Relaxed structures: I4/mmm In(110) on Fm-3m LaP(100)

8 cells of In(110) on 5 of LaP(100), with [001] along [01-3]; the film is strained by +2.3% and +1.3% in the plane and −3.0% along its normal. The learned potential PET-MAD placed the film on the substrate, for up to three pairs of terminations. DFT then relaxed up to 6 Å on each side of the interface, with the rest of the substrate held and the rest of the film rigid, and the same atoms of each slab alone.

The interface (In40La40P40), relaxed in r2SCAN+rVV10:
120
Lattice="4.2778 8.5556 0 -8.5556 4.2778 0 0 0 48" pbc="T T F"
P -0.001 0.009 7.435
P -4.279 4.287 7.435
P -0.001 4.287 7.435
P -4.279 8.565 7.435
P -0.001 8.565 7.435
La -2.137 2.151 7.486
La -6.415 6.429 7.486
La -2.137 6.429 7.486
La 2.141 6.429 7.486
La -2.137 10.707 7.486
La 0.003 0.008 10.429
P -2.145 2.144 10.397
La -4.275 4.286 10.429
La 0.003 4.286 10.429
P -6.423 6.421 10.397
P -2.145 6.422 10.397
P 2.133 6.421 10.397
La -4.275 8.564 10.429
La 0.003 8.564 10.429
P -2.145 10.699 10.397
P 0 0 13.409
La -2.139 2.139 13.409
P -4.278 4.278 13.409
P 0 4.278 13.409
La -6.417 6.417 13.409
La -2.139 6.417 13.409
La 2.139 6.417 13.409
P -4.278 8.556 13.409
P 0 8.556 13.409
La -2.139 10.694 13.409
La 0 0 16.434
P -2.139 2.139 16.434
La -4.278 4.278 16.434
La 0 4.278 16.434
P -6.417 6.417 16.434
P -2.139 6.417 16.434
P 2.139 6.417 16.434
La -4.278 8.556 16.434
La 0 8.556 16.434
P -2.139 10.694 16.434
P 0 0 19.459
La -2.139 2.139 19.459
P -4.278 4.278 19.459
P 0 4.278 19.459
La -6.417 6.417 19.459
La -2.139 6.417 19.459
La 2.139 6.417 19.459
P -4.278 8.556 19.459
P 0 8.556 19.459
La -2.139 10.694 19.459
La 0 0 22.484
P -2.139 2.139 22.484
La -4.278 4.278 22.484
La 0 4.278 22.484
P -6.417 6.417 22.484
P -2.139 6.417 22.484
P 2.139 6.417 22.484
La -4.278 8.556 22.484
La 0 8.556 22.484
P -2.139 10.694 22.484
La 2.14 6.413 25.443
P 0.001 0.002 25.538
La -2.139 2.142 25.477
P -4.277 4.274 25.549
P 0.002 4.268 25.539
La -6.416 6.406 25.48
La -2.143 6.407 25.468
P -4.274 8.549 25.531
P -0.003 8.553 25.536
La -2.134 10.695 25.468
P 2.142 6.405 28.336
P -2.135 6.403 28.426
P -2.138 10.685 28.423
P -2.13 2.126 28.455
La -4.276 4.264 28.541
La 0.018 4.274 28.509
P -6.421 6.402 28.475
La 0.01 8.535 28.488
La 4.261 8.542 28.508
La -4.282 8.553 28.482
In 2.143 6.383 30.925
In -2.435 6.41 31.037
In -1.874 10.691 31.044
In -2.014 2.48 31.081
In -6.49 6.089 31.129
In -0.122 8.217 31.999
In 3.865 8.589 32.046
In -4.149 8.844 31.953
In 0.354 4.245 32.073
In -4.253 4.234 32.245
In -6.843 3.589 33.914
In -1.71 5.225 33.931
In -5.726 7.413 34.03
In 1.326 9.977 33.989
In 2.095 6.573 34.147
In -2.17 8.675 34.223
In -2.181 3.333 36.206
In 1.028 4.402 36.206
In -6.459 5.472 36.206
In -3.25 6.541 36.206
In -0.042 7.61 36.206
In 3.167 8.68 36.206
In -4.32 9.749 36.206
In -1.111 10.819 36.206
In -0.041 2.256 38.472
In -4.319 4.395 38.472
In -1.11 5.464 38.472
In 2.098 6.534 38.472
In -5.388 7.603 38.472
In -2.18 8.673 38.472
In 1.028 9.742 38.472
In -3.249 11.881 38.472
In -2.18 3.331 40.76
In 1.029 4.401 40.76
In -6.458 5.47 40.76
In -3.249 6.54 40.76
In -0.041 7.609 40.76
In 3.168 8.679 40.76
In -4.319 9.748 40.76
In -1.11 10.818 40.76

The strained slab of I4/mmm In(110) alone (In40), relaxed in r2SCAN+rVV10:
40
Lattice="4.2778 8.5556 0 -8.5556 4.2778 0 0 0 22.4" pbc="T T F"
In -2.156 3.238 6.686
In 1.055 4.344 6.695
In -6.424 5.417 6.679
In -3.241 6.455 6.686
In -0.022 7.512 6.69
In 3.223 8.605 6.686
In -4.276 9.686 6.681
In -1.066 10.705 6.677
In -0.013 2.183 9.007
In -4.304 4.306 8.997
In -1.102 5.38 9.005
In 2.129 6.463 9.005
In -5.363 7.537 9.005
In -2.159 8.588 9.005
In 1.058 9.651 9.003
In -3.209 11.806 8.997
In -2.157 3.266 11.204
In 1.052 4.335 11.204
In -6.434 5.405 11.204
In -3.226 6.474 11.204
In -0.018 7.544 11.204
In 3.191 8.613 11.204
In -4.296 9.682 11.204
In -1.087 10.752 11.204
In -0.017 2.189 13.469
In -4.295 4.328 13.469
In -1.086 5.397 13.469
In 2.122 6.467 13.469
In -5.364 7.536 13.469
In -2.156 8.606 13.469
In 1.053 9.675 13.469
In -3.225 11.814 13.469
In -2.156 3.264 15.757
In 1.053 4.334 15.757
In -6.433 5.403 15.757
In -3.225 6.473 15.757
In -0.017 7.542 15.757
In 3.192 8.612 15.757
In -4.294 9.681 15.757
In -1.086 10.751 15.757
